Relaxed structures: Fm-3m KCl(110) on I41/amd YPO4(100)

3 cells of KCl(110) on 2 of YPO4(100), with [001] along [001]; the film is strained by +3.7% and −3.5% in the plane and −0.7% along its normal. The learned potential PET-MAD placed the film on the substrate, for up to three pairs of terminations. DFT then relaxed up to 6 Å on each side of the interface, with the rest of the substrate held and the rest of the film rigid, and the same atoms of each slab alone.

The interface (27 Cl, 27 K, 96 O, 24 P and 24 Y atoms), relaxed in r2SCAN+rVV10:
198
Lattice="6.0219 0 0 0 13.7222 0 0 0 51.84" pbc="T T F"
O 5.505 0 6.51
O 5.03 3.429 6.511
O 5.505 6.861 6.51
O 5.03 10.29 6.511
P 4.497 0 7.632
O 3.492 1.186 7.621
O 1.023 2.244 7.621
P 0.017 3.431 7.631
O 1.021 4.618 7.617
O 3.493 5.674 7.619
P 4.497 6.861 7.632
O 3.492 8.048 7.621
O 1.023 9.105 7.621
P 0.017 10.291 7.631
O 1.021 11.479 7.617
O 3.493 12.535 7.619
Y 1.41 0 7.752
Y 3.103 3.431 7.755
Y 1.41 6.861 7.752
Y 3.103 10.292 7.755
O 5.389 -0.001 8.92
O 5.149 3.432 8.92
O 5.389 6.86 8.92
O 5.149 10.293 8.92
O 2.481 3.433 9.938
O 2.033 6.859 9.938
O 2.481 10.294 9.938
O 2.033 13.721 9.938
P 3.001 0 11.138
Y 6.004 0.001 11.135
O 3.956 1.206 11.14
O 0.559 2.226 11.14
P 1.514 3.431 11.139
Y 4.534 3.432 11.134
O 0.558 4.636 11.143
O 3.958 5.656 11.141
P 3.001 6.861 11.138
Y 6.004 6.862 11.135
O 3.956 8.067 11.14
O 0.559 9.087 11.14
P 1.514 10.292 11.139
Y 4.534 10.293 11.134
O 0.558 11.497 11.143
O 3.958 12.517 11.141
O 2.054 0 12.349
O 2.462 3.431 12.349
O 2.054 6.861 12.349
O 2.462 10.292 12.349
O 5.473 0 13.372
O 5.065 3.431 13.372
O 5.473 6.861 13.372
O 5.065 10.292 13.372
Y 1.505 0 14.576
P 4.516 0 14.576
O 3.56 1.204 14.576
O 0.956 2.227 14.576
P 0 3.431 14.576
Y 3.011 3.431 14.576
O 0.956 4.634 14.576
O 3.56 5.658 14.576
Y 1.505 6.861 14.576
P 4.516 6.861 14.576
O 3.56 8.065 14.576
O 0.956 9.088 14.576
P 0 10.292 14.576
Y 3.011 10.292 14.576
O 0.956 11.495 14.576
O 3.56 12.519 14.576
O 5.473 0 15.779
O 5.065 3.431 15.779
O 5.473 6.861 15.779
O 5.065 10.292 15.779
O 2.054 0 16.803
O 2.462 3.431 16.803
O 2.054 6.861 16.803
O 2.462 10.292 16.803
Y 0 0 18.006
P 3.011 0 18.006
O 3.967 1.204 18.006
O 0.549 2.227 18.006
P 1.505 3.431 18.006
Y 4.516 3.431 18.006
O 0.549 4.634 18.006
O 3.967 5.658 18.006
Y 0 6.861 18.006
P 3.011 6.861 18.006
O 3.967 8.065 18.006
O 0.549 9.088 18.006
P 1.505 10.292 18.006
Y 4.516 10.292 18.006
O 0.549 11.495 18.006
O 3.967 12.519 18.006
O 2.054 0 19.21
O 2.462 3.431 19.21
O 2.054 6.861 19.21
O 2.462 10.292 19.21
O 5.473 0 20.233
O 5.065 3.431 20.233
O 5.473 6.861 20.233
O 5.065 10.292 20.233
Y 1.512 0.009 21.437
O 3.569 1.201 21.448
O 0.952 2.225 21.438
Y 3.01 3.43 21.433
P 6.015 3.431 21.447
O 0.952 4.636 21.438
O 3.569 5.66 21.448
Y 1.513 6.852 21.437
P 4.526 6.866 21.45
O 3.565 8.071 21.445
O 0.955 9.087 21.447
Y 3.001 10.292 21.433
P 6.02 10.291 21.44
O 0.955 11.496 21.447
O 3.565 12.512 21.444
P 4.526 13.717 21.449
O 5.051 3.431 22.648
O 5.052 10.291 22.646
O 5.492 6.874 22.654
O 5.491 13.708 22.654
O 2.086 0.019 23.646
O 2.424 3.43 23.62
O 2.086 6.838 23.647
O 2.447 10.291 23.681
P 1.477 3.429 24.845
Y 4.481 10.29 24.822
P 3.029 0.012 24.873
O 4.039 1.183 24.899
O 0.498 2.23 24.859
Y 4.463 3.429 24.899
O 0.499 4.628 24.86
O 4.039 5.676 24.902
P 3.028 6.846 24.875
Y 0.055 6.865 24.896
O 3.982 8.069 24.867
O 0.527 9.1 24.908
P 1.513 10.291 24.916
O 0.526 11.48 24.91
O 3.982 12.512 24.866
Y 0.055 13.716 24.897
O 2.446 3.428 26.01
O 2.067 0.048 26.051
O 2.067 6.812 26.052
O 2.471 10.291 26.113
Cl 5.139 3.439 27.733
Cl 5.416 7.929 27.715
Cl 5.418 12.673 27.714
K 2.404 8.259 28.061
K 2.405 12.333 28.063
K 2.128 3.444 28.419
K 5.305 1.109 29.953
K 5.305 5.768 29.955
K 5.409 10.296 30.018
Cl 2.302 1.032 30.224
Cl 2.301 5.85 30.227
Cl 2.395 10.298 30.307
Cl 5.352 3.44 32.164
Cl 5.353 8.024 32.231
Cl 5.354 12.577 32.229
K 2.341 3.44 32.31
K 2.342 8.017 32.367
K 2.343 12.585 32.363
Cl 2.344 1.153 34.446
K 5.355 1.153 34.446
Cl 2.344 5.727 34.446
K 5.355 5.727 34.446
Cl 2.344 10.301 34.446
K 5.355 10.301 34.446
K 2.344 3.44 36.637
Cl 5.355 3.44 36.637
K 2.344 8.014 36.637
Cl 5.355 8.014 36.637
K 2.344 12.588 36.637
Cl 5.355 12.588 36.637
Cl 2.344 1.153 38.829
K 5.355 1.153 38.829
Cl 2.344 5.727 38.829
K 5.355 5.727 38.829
Cl 2.344 10.301 38.829
K 5.355 10.301 38.829
K 2.344 3.44 41.021
Cl 5.355 3.44 41.021
K 2.344 8.014 41.021
Cl 5.355 8.014 41.021
K 2.344 12.588 41.021
Cl 5.355 12.588 41.021
Cl 2.346 1.152 43.215
K 5.356 1.155 43.229
Cl 2.346 5.726 43.215
K 5.356 5.729 43.229
Cl 2.346 10.3 43.215
K 5.356 10.303 43.229
K 2.342 3.435 45.266
Cl 5.355 3.443 45.323
K 2.342 8.009 45.266
Cl 5.355 8.017 45.323
K 2.342 12.583 45.266
Cl 5.355 12.591 45.323

The strained slab of Fm-3m KCl(110) alone (27 Cl and 27 K atoms), relaxed in r2SCAN+rVV10:
54
Lattice="6.0219 0 0 0 13.7222 0 0 0 30.72" pbc="T T F"
Cl 5.342 3.445 6.686
Cl 5.361 8.016 6.684
Cl 5.36 12.593 6.684
K 2.328 3.436 6.765
K 2.353 8.007 6.764
K 2.35 12.584 6.77
Cl 2.337 1.155 8.824
K 5.346 1.154 8.772
Cl 2.34 5.727 8.822
K 5.352 5.73 8.78
Cl 2.352 10.3 8.821
K 5.363 10.304 8.773
K 2.344 3.438 11.017
Cl 5.353 3.441 10.987
K 2.347 8.017 11.016
Cl 5.357 8.02 10.991
K 2.346 12.59 11.017
Cl 5.357 12.591 10.987
Cl 2.345 1.155 13.159
K 5.356 1.155 13.159
Cl 2.345 5.729 13.159
K 5.356 5.729 13.159
Cl 2.345 10.303 13.159
K 5.356 10.303 13.159
K 2.345 3.442 15.351
Cl 5.356 3.442 15.351
K 2.345 8.016 15.351
Cl 5.356 8.016 15.351
K 2.345 12.59 15.351
Cl 5.356 12.59 15.351
Cl 2.345 1.155 17.543
K 5.356 1.155 17.543
Cl 2.345 5.729 17.543
K 5.356 5.729 17.543
Cl 2.345 10.303 17.543
K 5.356 10.303 17.543
K 2.345 3.442 19.735
Cl 5.356 3.442 19.735
K 2.345 8.016 19.735
Cl 5.356 8.016 19.735
K 2.345 12.59 19.735
Cl 5.356 12.59 19.735
Cl 2.348 1.154 21.929
K 5.357 1.157 21.943
Cl 2.348 5.728 21.929
K 5.357 5.731 21.943
Cl 2.348 10.302 21.929
K 5.357 10.305 21.943
K 2.344 3.437 23.98
Cl 5.357 3.445 24.037
K 2.344 8.011 23.98
Cl 5.357 8.019 24.037
K 2.344 12.585 23.98
Cl 5.357 12.593 24.037
